Relaxed structures from a DFT study of these cases:
- an N vacancy with added H near the interface of Si3N4 on Si(001)
- an N vacancy near the interface of Si3N4 on Si(001)

They can include metastable forms and reference structures, such as a clean host or a free molecule. Learned potentials proposed many of the starting structures, and made any amorphous part.

A periodic cell (H19N71Si163), relaxed in r2SCAN:
253
Lattice="11.5491 0 0 0 11.5491 0 0.5542 0.4135 28.1478" pbc="T T T"
N 6.846 3.498 0.03
N 11.392 4.999 0.06
Si 6.561 8.921 0.059
N 6.565 10.61 0.142
H 0.099 5.964 0.234
N 4.028 3.919 0.455
N 4.16 0.206 0.572
Si 9.712 0.439 0.804
Si 9.925 4.529 0.967
Si 9.717 8.433 1.004
Si 2.469 3.451 1.132
Si 5.628 3.785 1.212
Si 2.554 11.514 1.245
Si 2.81 7.731 1.329
Si 5.647 11.402 1.418
Si 5.202 7.827 1.557
Si 9.97 2.359 2.214
Si 2.121 5.667 2.332
Si 9.771 6.364 2.372
Si 5.881 5.8 2.503
Si 9.624 10.199 2.486
Si 5.989 1.913 2.577
Si 2.164 9.642 2.584
Si 2.268 1.809 2.702
Si 5.714 9.676 2.938
Si 8.036 2.177 3.717
Si 0.187 6.068 3.693
Si 0.204 2.165 3.782
Si 7.87 6.058 3.764
Si 0.098 9.906 3.764
Si 3.962 5.787 3.88
Si 7.822 9.867 3.958
Si 4.146 1.95 4.053
Si 3.84 9.755 4.226
Si 0.189 4.129 5.1
Si 7.932 4.097 5.11
Si 0.168 7.948 5.127
Si 0.168 0.25 5.187
Si 7.896 0.297 5.221
Si 7.858 7.903 5.231
Si 4.049 3.95 5.296
Si 3.952 7.719 5.313
Si 4.007 0.148 5.492
Si 9.835 4.094 6.503
Si 9.815 7.894 6.54
Si 9.814 0.221 6.591
Si 2.066 4.067 6.554
Si 6.025 4.069 6.552
Si 2.021 7.885 6.598
Si 5.937 7.874 6.588
Si 2.014 0.244 6.68
Si 6.018 0.23 6.678
Si 9.822 2.195 7.907
Si 2.058 5.976 7.941
Si 5.978 5.975 7.947
Si 9.825 5.988 7.919
Si 9.818 9.812 7.932
Si 2.045 2.197 7.978
Si 5.984 2.193 7.976
Si 2.071 9.811 7.956
Si 5.985 9.8 7.957
Si 4.013 2.217 9.286
Si 7.922 2.21 9.306
Si 11.695 2.209 9.341
Si 4.013 6.021 9.259
Si 7.904 6.004 9.293
Si 11.721 5.987 9.321
Si 4.027 9.838 9.275
Si 7.902 9.799 9.318
Si 11.724 9.803 9.335
Si 4.025 0.244 10.574
Si 7.908 0.244 10.585
Si 11.727 0.235 10.612
Si 4.004 4.147 10.659
Si 7.898 4.133 10.701
Si 11.729 4.126 10.73
Si 4.027 7.919 10.662
Si 7.904 7.883 10.71
Si 11.742 7.879 10.723
Si 2.116 0.275 11.942
Si 5.962 0.29 11.891
Si 9.813 0.2 11.955
Si 5.923 4.174 12.011
Si 5.942 7.908 12.038
Si 2.124 4.169 12.084
Si 9.816 4.157 12.081
Si 2.137 7.918 12.087
Si 9.823 7.867 12.094
Si 9.821 2.144 13.248
Si 6.014 9.929 13.23
Si 2.165 2.185 13.324
Si 5.881 2.209 13.258
Si 9.828 9.844 13.348
Si 2.09 9.93 13.318
Si 5.904 6.023 13.507
Si 2.164 6.042 13.574
Si 9.827 6.012 13.583
Si 7.843 2.135 14.471
Si 4.09 10.065 14.516
Si 11.752 2.148 14.57
Si 7.886 9.826 14.649
Si 11.734 9.905 14.729
Si 4.048 2.26 14.759
Si 7.816 5.977 14.882
Si 11.798 6.085 14.972
Si 4.066 6.036 15.064
Si 7.884 0.28 15.849
Si 11.718 0.319 16.03
Si 7.847 3.876 16.007
Si 11.799 3.954 16.045
Si 4.134 8.306 15.968
Si 4.081 0.306 16.05
Si 7.797 7.974 16.148
Si 11.829 8.127 16.281
Si 4.059 3.938 16.486
Si 9.726 0.978 17.111
Si 9.821 3.383 17.13
H 9.578 9.954 17.22
Si 2.105 0.381 17.348
Si 6.079 11.758 17.337
Si 9.723 8.468 17.375
Si 2.383 8.782 17.41
Si 5.92 8.591 17.461
Si 1.954 3.334 17.578
Si 6.185 3.288 17.611
N 6.116 10.202 18.156
N 2.131 10.366 18.29
N 6.258 1.611 18.407
N 2.791 7.443 18.491
N 5.651 7.426 18.73
N 9.363 0.65 18.768
N 9.772 4.025 18.811
H 11.611 7.158 18.828
H 0.527 0.763 18.937
N 6.654 4.358 18.949
H 6.436 6.806 18.904
H 6.83 10.174 18.891
N 1.363 4.309 18.999
H 8.973 1.47 19.229
N 4.024 5.096 19.421
Si 4.185 6.835 19.382
Si 1.372 7.329 19.482
N 11.107 9.916 19.563
Si 8.223 4.062 19.667
Si 11.297 4.078 19.721
Si 9.792 8.756 19.729
Si 1.252 10.17 19.809
Si 10 11.212 20.005
Si 6.394 1.665 20.178
Si 5.369 4.283 20.177
Si 2.478 4.867 20.24
Si 11.824 0.977 20.416
N 1.67 8.715 20.489
N 8.792 10.065 20.455
N 7.808 2.592 20.583
N 11.747 2.637 20.577
N 5.096 2.68 20.693
N 1.737 6.312 20.759
H 3.974 10.23 20.9
N 9.286 7.676 21.036
N 1.499 11.431 21.019
N 8.413 4.98 21.119
N 10.977 4.933 21.246
N 4.149 7.147 21.173
H 6.056 8.499 21.211
N 5.991 0.514 21.473
Si 2.565 7.703 21.507
H 6.526 5.745 21.622
N 5.774 5.069 21.663
Si 9.636 6.062 21.701
N 3.071 4.339 21.793
N 6.583 9.113 21.83
Si 8.315 9.076 21.762
N 3.985 10.358 21.913
Si 11.186 3.357 22.017
Si 8.29 3.504 21.996
Si 4.897 1.75 22.146
Si 4.276 5.675 22.198
Si 5.698 10.525 22.298
Si 2.663 11.424 22.322
N 3.19 1.528 22.377
N 9.739 2.649 22.405
H 11.565 8.763 22.57
Si 2.508 3.057 22.816
H 11.049 11.365 22.85
N 11.301 7.925 23.077
N 2.401 8.06 23.101
N 0.812 2.947 23.16
N 8.931 9.412 23.371
N 9.341 6.313 23.452
N 7.975 3.735 23.715
N 5.453 1.988 23.809
N 8.224 0.857 23.895
Si 9.082 2.34 23.933
N 4.219 5.906 23.903
Si 1.115 7.386 23.935
Si 9.835 7.981 23.911
N 2.139 10.794 23.895
N 10.899 11.404 23.856
N 6.04 10.784 24.011
N 1.367 5.74 24.051
H 4.461 7.874 24.235
Si 9.228 10.996 24.238
Si 2.685 9.187 24.346
N 3.071 3.483 24.359
Si 6.584 0.83 24.458
H 0.597 5.221 24.461
Si 8.392 5.244 24.489
Si 2.826 5.16 24.727
N 4.317 8.762 24.706
Si 11.988 2.692 24.808
Si 0.812 11.475 24.821
N 7.055 6.247 24.879
Si 5.499 5.598 25.005
N 10.284 2.448 25.072
Si 4.462 2.75 25.054
N 1.421 8.366 25.347
Si 5.565 9.723 25.297
N 1.284 1.443 25.537
N 10.126 8.316 25.626
N 5.229 4.097 25.776
N 11.953 4.045 25.859
N 8.832 10.783 25.912
N 9.108 4.803 26.022
N 6.579 0.963 26.199
Si 10.323 3.662 26.25
N 11.912 10.65 26.191
N 3.922 1.687 26.303
N 6.994 8.795 26.296
Si 11.691 8.97 26.31
Si 6.776 7.031 26.439
Si 8.837 9.165 26.395
N 2.81 5.307 26.464
N 4.757 10.532 26.535
N 5.197 6.479 26.553
Si 2.304 1.685 26.938
Si 5.035 0.595 27.001
H 4.052 9.989 27.016
Si 1.41 4.543 27.129
Si 4.436 5.029 27.054
Si 8.008 11.902 27.052
H 10.335 3.222 27.642
Si 8.582 5.034 27.683
N 7.798 6.538 27.681
N 9.035 1.316 27.903
N 2.054 3.158 27.922
Si 12.007 11.036 27.86
H 2.993 8.339 28.045
N 2.04 11.863 28.008
H 7.735 2.942 28.131
H 8.374 7.268 28.09
N 8.839 8.954 28.103
N 11.619 9.201 28.076

A periodic cell (H19N71Si163), relaxed in r2SCAN:
253
Lattice="11.5491 0 0 0 11.5491 0 0.5542 0.4135 28.1478" pbc="T T T"
N 6.846 3.526 0.024
Si 6.56 8.947 0.043
N 11.391 5.018 0.077
N 6.561 10.635 0.128
H 0.081 5.99 0.231
N 4.026 3.93 0.461
N 4.157 0.227 0.574
Si 9.712 0.453 0.793
Si 9.919 4.55 0.977
Si 9.713 8.459 0.976
Si 2.467 3.458 1.137
Si 5.629 3.798 1.211
Si 2.55 11.521 1.237
Si 2.816 7.729 1.324
Si 5.647 11.415 1.41
Si 5.21 7.837 1.548
Si 9.969 2.367 2.212
Si 2.124 5.669 2.337
Si 9.77 6.385 2.374
Si 5.883 5.81 2.504
Si 9.629 10.205 2.481
Si 5.993 1.92 2.573
Si 2.168 9.64 2.575
Si 2.268 1.809 2.701
Si 5.718 9.682 2.93
Si 8.039 2.17 3.717
Si 0.188 6.066 3.696
Si 0.205 2.156 3.782
Si 7.874 6.055 3.767
Si 0.103 9.892 3.761
Si 3.967 5.781 3.884
Si 4.148 1.942 4.05
Si 7.827 9.855 3.952
Si 3.844 9.743 4.22
Si 0.196 4.119 5.101
Si 7.938 4.087 5.11
Si 0.177 7.937 5.137
Si 0.175 0.234 5.185
Si 7.901 0.282 5.217
Si 7.861 7.894 5.237
Si 4.057 3.938 5.298
Si 3.959 7.709 5.317
Si 4.012 0.135 5.486
Si 9.843 4.07 6.503
Si 9.821 7.874 6.546
Si 9.821 0.196 6.587
Si 2.075 4.046 6.559
Si 6.032 4.047 6.555
Si 2.032 7.861 6.611
Si 5.943 7.854 6.598
Si 2.022 0.219 6.681
Si 6.021 0.205 6.673
Si 9.831 2.166 7.903
Si 9.836 5.959 7.92
Si 9.824 9.791 7.937
Si 2.055 2.169 7.98
Si 5.993 2.163 7.972
Si 2.075 5.947 7.958
Si 5.991 5.948 7.956
Si 2.082 9.787 7.967
Si 5.988 9.781 7.964
Si 4.027 2.173 9.286
Si 7.932 2.167 9.301
Si 11.703 2.169 9.341
Si 4.034 5.978 9.283
Si 7.921 5.962 9.298
Si 11.729 5.951 9.329
Si 4.037 9.802 9.295
Si 7.906 9.778 9.322
Si 11.731 9.774 9.341
Si 4.04 0.209 10.591
Si 7.923 0.216 10.604
Si 11.736 0.201 10.625
Si 4.031 4.087 10.673
Si 7.911 4.077 10.7
Si 11.735 4.079 10.733
Si 11.746 7.845 10.727
Si 4.046 7.878 10.685
Si 7.917 7.852 10.696
Si 5.977 0.242 11.916
Si 2.127 0.232 11.953
Si 5.952 4.085 12.033
Si 5.98 7.854 12.048
Si 9.83 11.71 11.98
Si 2.138 4.107 12.077
Si 9.82 4.089 12.086
Si 2.139 7.876 12.094
Si 9.82 7.852 12.09
Si 6.072 9.872 13.241
Si 2.177 2.139 13.344
Si 5.927 2.134 13.327
Si 9.843 2.092 13.297
Si 2.107 9.887 13.327
Si 9.85 9.81 13.381
Si 5.938 5.946 13.499
Si 9.786 5.971 13.534
Si 2.157 5.973 13.558
Si 4.133 9.992 14.484
Si 7.894 1.999 14.564
Si 11.786 2.068 14.622
Si 7.919 9.788 14.707
Si 4.046 2.188 14.79
Si 11.764 9.885 14.756
Si 7.828 5.873 14.907
Si 11.742 6.042 14.89
Si 4.079 6.011 15.018
Si 11.625 3.937 16.015
Si 4.148 8.249 15.959
Si 4.145 11.749 16.026
Si 8.011 11.741 16.025
Si 11.759 0.28 16.126
Si 7.876 3.754 16.062
Si 7.79 7.887 16.139
Si 11.842 8.028 16.224
Si 4.117 3.944 16.461
H 9.611 9.792 17.174
Si 9.79 3.178 17.301
Si 9.751 8.3 17.312
Si 1.893 4.072 17.424
Si 2.364 8.637 17.382
Si 2.213 11.676 17.353
Si 6.112 11.693 17.37
Si 9.854 0.727 17.479
Si 5.924 8.536 17.466
Si 6.2 3.229 17.654
N 6.106 10.133 18.181
N 2.117 10.174 18.248
H 2.499 1.276 18.269
N 6.272 1.564 18.445
N 2.749 7.366 18.516
N 5.637 7.368 18.723
N 9.749 4.054 18.852
H 6.394 6.704 18.86
H 11.588 7.165 18.884
H 6.843 10.078 18.902
N 6.631 4.336 18.962
N 1.319 4.492 18.981
N 3.993 5.083 19.44
Si 4.168 6.82 19.4
Si 1.343 7.354 19.546
N 11.066 9.85 19.517
Si 9.777 8.66 19.623
Si 9.854 11.123 19.612
Si 8.201 4.07 19.701
Si 11.264 4.17 19.743
Si 1.193 10.202 19.776
N 8.631 9.952 20.09
Si 11.876 1.084 20.17
Si 6.399 1.672 20.22
Si 5.342 4.276 20.196
Si 2.462 4.913 20.301
N 1.653 8.755 20.508
N 7.793 2.623 20.639
N 11.851 2.772 20.565
N 5.078 2.678 20.699
N 1.729 6.351 20.826
N 10.339 0.555 20.9
H 3.972 10.259 20.889
N 1.513 11.489 20.922
N 9.274 7.701 21.002
N 8.378 5.037 21.119
H 6.07 8.62 21.085
H 9.731 1.306 21.216
N 10.956 5.015 21.25
N 4.145 7.163 21.176
N 5.982 0.533 21.5
Si 2.575 7.763 21.522
H 6.505 5.763 21.604
Si 8.303 9.146 21.611
N 5.757 5.082 21.667
Si 9.608 6.114 21.699
N 3.065 4.356 21.819
N 6.578 9.162 21.784
N 3.969 10.38 21.904
Si 11.217 3.43 22.013
Si 8.252 3.587 22.03
Si 4.871 1.762 22.159
Si 4.271 5.704 22.217
Si 5.681 10.545 22.304
Si 2.623 11.446 22.274
N 3.168 1.547 22.386
N 9.74 2.804 22.433
H 11.575 8.772 22.494
Si 2.495 3.07 22.837
H 10.989 11.534 22.811
N 11.302 7.964 23.044
N 2.408 8.087 23.116
N 0.803 2.992 23.179
N 8.944 9.504 23.235
N 9.309 6.381 23.437
N 7.942 3.796 23.747
N 5.436 2.017 23.813
Si 9.815 8.063 23.836
N 10.887 11.487 23.832
N 8.211 0.926 23.863
Si 9.069 2.409 23.942
N 4.212 5.936 23.917
Si 1.101 7.421 23.923
N 2.112 10.824 23.869
N 6.039 10.808 24.011
N 1.356 5.776 24.063
Si 9.224 11.057 24.176
H 4.437 7.907 24.255
Si 2.666 9.231 24.347
Si 6.578 0.864 24.447
N 3.065 3.513 24.372
H 0.585 5.258 24.472
Si 8.386 5.312 24.497
Si 2.814 5.189 24.738
N 4.298 8.8 24.718
Si 11.968 2.722 24.82
Si 0.788 11.516 24.793
N 7.04 6.295 24.892
Si 5.492 5.627 25.018
N 10.263 2.496 25.088
Si 4.455 2.78 25.062
N 1.398 8.401 25.336
Si 5.553 9.755 25.299
N 1.275 1.474 25.536
N 10.095 8.38 25.562
N 5.226 4.125 25.785
N 11.947 4.075 25.874
N 8.801 10.822 25.857
N 9.114 4.873 26.027
N 6.572 1 26.191
N 11.886 10.69 26.167
N 3.915 1.718 26.31
Si 10.313 3.717 26.255
N 6.979 8.829 26.292
Si 11.662 9.012 26.274
Si 8.818 9.212 26.357
N 2.804 5.33 26.478
Si 6.762 7.066 26.451
N 4.751 10.567 26.537
N 5.187 6.505 26.571
Si 2.295 1.706 26.935
Si 5.031 0.627 27
H 4.033 10.031 27.006
Si 8.002 11.93 27.029
Si 1.407 4.564 27.142
Si 4.431 5.051 27.065
H 10.3 3.264 27.645
Si 8.576 5.076 27.689
N 7.783 6.575 27.698
Si 11.999 11.057 27.838
N 9.037 1.326 27.892
N 2.046 3.175 27.931
H 2.992 8.331 28.041
N 11.608 9.224 28.045
N 2.035 11.877 27.999
H 7.736 2.971 28.114
H 8.379 7.307 28.077
N 8.841 8.992 28.069

A periodic cell (H19N71Si163, charge +2), relaxed in r2SCAN:
253
Lattice="11.5491 0 0 0 11.5491 0 0.5542 0.4135 28.1478" pbc="T T T"
N 6.857 3.517 0.028
N 11.4 5.009 0.07
Si 6.572 8.94 0.061
N 6.565 10.63 0.124
H 0.109 5.972 0.253
N 4.04 3.925 0.47
N 4.164 0.208 0.575
Si 9.717 0.445 0.804
Si 9.933 4.536 0.978
Si 9.719 8.451 0.988
Si 2.478 3.455 1.148
Si 5.643 3.792 1.222
Si 2.554 11.513 1.244
Si 2.809 7.727 1.326
Si 5.653 11.409 1.418
Si 5.205 7.828 1.549
Si 9.967 2.361 2.221
Si 2.12 5.666 2.341
Si 9.765 6.375 2.373
Si 5.882 5.806 2.511
Si 9.622 10.2 2.487
Si 5.991 1.916 2.584
Si 2.158 9.636 2.58
Si 2.263 1.804 2.707
Si 5.714 9.674 2.933
Si 8.033 2.172 3.727
Si 0.178 6.062 3.699
Si 0.198 2.156 3.79
Si 7.868 6.056 3.772
Si 0.091 9.893 3.767
Si 3.959 5.781 3.886
Si 7.817 9.858 3.958
Si 4.14 1.942 4.055
Si 3.834 9.743 4.221
Si 0.171 4.121 5.11
Si 7.92 4.09 5.118
Si 0.154 7.937 5.139
Si 0.155 0.236 5.192
Si 7.884 0.284 5.224
Si 7.844 7.896 5.242
Si 4.036 3.94 5.301
Si 3.941 7.71 5.319
Si 3.994 0.135 5.49
Si 9.816 4.082 6.518
Si 9.798 0.203 6.596
Si 2.051 4.052 6.56
Si 6.008 4.053 6.559
Si 2.008 7.867 6.608
Si 5.921 7.858 6.599
Si 9.796 7.881 6.555
Si 2.001 0.224 6.682
Si 6.001 0.21 6.677
Si 9.797 2.173 7.913
Si 9.794 5.974 7.94
Si 9.792 9.798 7.944
Si 2.023 2.175 7.979
Si 5.961 2.168 7.975
Si 2.038 5.955 7.954
Si 5.953 5.953 7.96
Si 2.053 9.793 7.965
Si 5.958 9.784 7.965
Si 3.99 2.182 9.285
Si 7.892 2.178 9.309
Si 11.671 2.18 9.341
Si 3.99 5.99 9.281
Si 7.866 5.981 9.32
Si 11.695 5.966 9.333
Si 4.003 9.812 9.292
Si 7.868 9.788 9.33
Si 11.701 9.784 9.341
Si 3.998 0.218 10.589
Si 7.873 0.224 10.61
Si 11.7 0.211 10.622
Si 3.979 4.099 10.666
Si 7.861 4.087 10.711
Si 11.695 4.092 10.731
Si 3.995 7.889 10.684
Si 7.848 7.877 10.724
Si 11.707 7.861 10.731
Si 5.923 0.265 11.924
Si 2.087 0.242 11.953
Si 5.889 4.112 12.032
Si 9.788 11.714 11.969
Si 2.091 4.118 12.077
Si 9.779 4.099 12.083
Si 2.097 7.898 12.103
Si 5.891 7.907 12.086
Si 9.771 7.851 12.082
Si 2.131 2.147 13.343
Si 9.799 2.096 13.282
Si 5.85 2.161 13.323
Si 2.048 9.909 13.343
Si 5.927 9.936 13.306
Si 9.773 9.807 13.359
Si 5.895 5.972 13.497
Si 9.753 5.976 13.538
Si 2.124 5.985 13.554
Si 7.832 2.044 14.521
Si 11.737 2.045 14.612
Si 3.988 10.126 14.626
Si 7.833 9.777 14.673
Si 11.685 9.833 14.73
Si 3.981 2.235 14.813
Si 7.79 5.896 14.9
Si 11.717 6.031 14.887
Si 4.045 6.059 15.011
Si 7.781 11.751 15.92
Si 7.867 3.781 16.046
Si 11.639 3.908 16.012
Si 4.117 8.285 15.973
Si 7.747 7.904 16.139
Si 11.575 11.767 16.072
Si 3.892 0.378 16.243
Si 11.817 8.004 16.23
Si 4.126 3.994 16.45
H 9.589 9.787 17.18
Si 9.609 0.679 17.305
Si 9.782 3.151 17.255
Si 9.723 8.291 17.297
Si 1.929 4.016 17.405
Si 2.34 8.623 17.395
Si 5.962 11.74 17.394
Si 5.898 8.576 17.469
Si 6.212 3.255 17.646
Si 1.804 11.753 17.601
N 6.042 10.176 18.191
N 2.078 10.148 18.289
N 6.271 1.591 18.447
N 2.755 7.377 18.557
N 5.66 7.42 18.749
H 6.411 6.742 18.841
N 9.814 3.979 18.854
H 11.59 7.11 18.912
H 6.783 10.14 18.904
N 6.68 4.353 18.957
N 1.379 4.492 18.984
N 4.063 5.109 19.434
Si 4.203 6.852 19.414
Si 9.818 11.089 19.422
N 11.085 9.871 19.464
Si 1.351 7.301 19.571
Si 9.797 8.649 19.607
Si 8.24 4.052 19.683
Si 11.309 4.229 19.692
Si 1.211 10.076 19.81
Si 0.573 1.029 20.056
N 8.67 9.969 20.086
Si 6.42 1.675 20.213
Si 5.407 4.297 20.202
Si 2.559 4.947 20.29
N 10.472 0.733 20.422
N 0.501 2.734 20.547
N 7.839 2.601 20.608
H 1.491 2.97 20.595
N 1.601 8.68 20.582
H 9.885 1.522 20.68
N 5.125 2.703 20.712
N 1.75 6.309 20.855
H 4.016 10.282 20.865
N 1.541 11.425 20.905
N 9.318 7.701 20.99
H 6.139 8.671 21.003
N 8.448 5.012 21.096
N 11.009 4.963 21.231
N 4.159 7.157 21.192
N 5.999 0.53 21.483
H 6.544 5.809 21.611
Si 2.585 7.714 21.564
Si 8.342 9.152 21.614
N 5.818 5.106 21.67
Si 9.635 6.116 21.704
N 3.116 4.33 21.806
N 6.617 9.166 21.756
N 3.999 10.366 21.884
Si 11.256 3.431 22.047
Si 8.312 3.555 22
Si 4.907 1.762 22.158
Si 4.325 5.704 22.233
N 3.184 1.539 22.345
Si 5.714 10.537 22.3
Si 2.668 11.419 22.289
N 9.804 2.724 22.355
H 11.609 8.743 22.52
H 11.057 11.461 22.807
Si 2.56 3.068 22.866
N 11.325 7.926 23.051
N 2.43 8.058 23.146
N 0.86 2.989 23.167
N 8.982 9.49 23.226
N 9.334 6.36 23.428
N 8.026 3.762 23.701
N 8.24 0.902 23.841
N 5.457 2.002 23.81
Si 9.842 8.046 23.85
N 10.913 11.469 23.816
Si 9.126 2.361 23.901
N 4.243 5.917 23.923
N 2.131 10.802 23.855
Si 1.12 7.4 23.956
N 6.068 10.791 24.001
N 1.381 5.753 24.075
H 4.466 7.894 24.25
Si 9.245 11.036 24.182
Si 6.605 0.848 24.446
N 3.105 3.504 24.389
Si 2.692 9.209 24.369
H 0.627 5.245 24.537
Si 8.415 5.28 24.493
N 4.329 8.788 24.709
Si 12.017 2.715 24.822
Si 2.845 5.185 24.756
Si 0.812 11.504 24.798
N 7.071 6.267 24.88
N 10.313 2.485 25.043
Si 5.524 5.61 25.03
Si 4.495 2.764 25.085
Si 5.585 9.739 25.301
N 1.414 8.396 25.353
N 1.318 1.46 25.52
N 10.11 8.37 25.565
N 5.259 4.112 25.796
N 11.974 4.061 25.871
N 8.819 10.809 25.852
N 9.13 4.83 26.015
N 6.592 0.987 26.182
Si 10.337 3.683 26.247
N 11.899 10.687 26.168
N 3.941 1.702 26.314
N 6.999 8.816 26.277
Si 11.674 9.009 26.293
Si 6.795 7.054 26.446
Si 8.828 9.2 26.365
N 2.829 5.325 26.485
N 4.764 10.555 26.521
N 5.218 6.493 26.566
Si 2.321 1.695 26.943
Si 5.053 0.607 27.008
H 4.078 10.003 27.02
Si 8.018 11.92 27.033
Si 4.457 5.044 27.078
Si 1.428 4.555 27.151
H 10.329 3.215 27.628
Si 8.597 5.051 27.687
N 7.825 6.561 27.679
Si 12.008 11.057 27.848
N 9.059 1.317 27.88
N 2.068 3.165 27.927
H 2.988 8.33 28.041
N 2.047 11.868 27.997
H 7.742 2.96 28.123
H 8.405 7.29 28.083
N 8.85 8.988 28.072
N 11.612 9.224 28.051
